Relaxed crystal structures

BePdF4 (C2/c), relaxed in r2SCAN:
{"group": "C2/c", "cell": {"a": 8.277, "b": 4.547, "c": 8.272, "beta": 91.61}, "sites": [["Pd", "4c", 0.25, 0.25, 0], ["Be", "4e", 0, 0.047, 0.25], ["F", "8f", 0.0356, 0.243, 0.1016], ["F", "8f", 0.1498, 0.1489, 0.7868]]}

SrPdCl4 (I4/mcm), relaxed in r2SCAN:
{"group": "I4/mcm", "cell": {"a": 6.987, "c": 12.554}, "sites": [["Sr", "4a", 0, 0, 0.25], ["Pd", "4d", 0, 0.5, 0], ["Cl", "16l", 0.1687, 0.6687, 0.1288]]}

Pb2PdCl6 (C2/m), relaxed in r2SCAN:
{"group": "C2/m", "cell": {"a": 7.248, "b": 6.94, "c": 10.078, "beta": 100.06}, "sites": [["Pd", "2a", 0, 0, 0], ["Pb", "4i", 0.7471, 0, 0.3236], ["Cl", "8j", 0.9404, 0.234, 0.1505], ["Cl", "4h", 0, 0.252, 0.5]]}

Pb2PdF6 (C2/m), relaxed in r2SCAN:
{"group": "C2/m", "cell": {"a": 6.011, "b": 5.962, "c": 8.516, "beta": 101.98}, "sites": [["Pd", "2a", 0, 0, 0], ["Pb", "4i", 0.7044, 0, 0.3248], ["F", "8j", 0.9387, 0.2266, 0.1562], ["F", "4h", 0, 0.252, 0.5]]}

ZnPdCl4 (C2/c), relaxed in r2SCAN:
{"group": "C2/c", "cell": {"a": 9.613, "b": 7.609, "c": 8.183, "beta": 95.46}, "sites": [["Pd", "4c", 0.25, 0.25, 0], ["Zn", "4e", 0, 0.058, 0.25], ["Cl", "8f", 0.0122, 0.2425, 0.0247], ["Cl", "8f", 0.2237, 0.0463, 0.7879]]}

Pd(IO3)2 (P-1), relaxed in r2SCAN:
{"group": "P-1", "cell": {"a": 4.938, "b": 7.268, "c": 4.617, "alpha": 109.43, "beta": 91.12, "gamma": 108.8}, "sites": [["Pd", "1a", 0, 0, 0], ["I", "2i", 0.6189, 0.2798, 0.4672], ["O", "2i", 0.3372, 0.0177, 0.2763], ["O", "2i", 0.9555, 0.2385, 0.346], ["O", "2i", 0.5534, 0.3922, 0.195]]}

MgPdCl4 (P-1), relaxed in r2SCAN:
{"group": "P-1", "cell": {"a": 4.106, "b": 5.857, "c": 5.657, "alpha": 94.72, "beta": 82.2, "gamma": 97.58}, "sites": [["Mg", "1a", 0, 0, 0], ["Pd", "1h", 0.5, 0.5, 0.5], ["Cl", "2i", 0.4953, 0.1775, 0.2262], ["Cl", "2i", 0.0523, 0.3147, 0.7335]]}
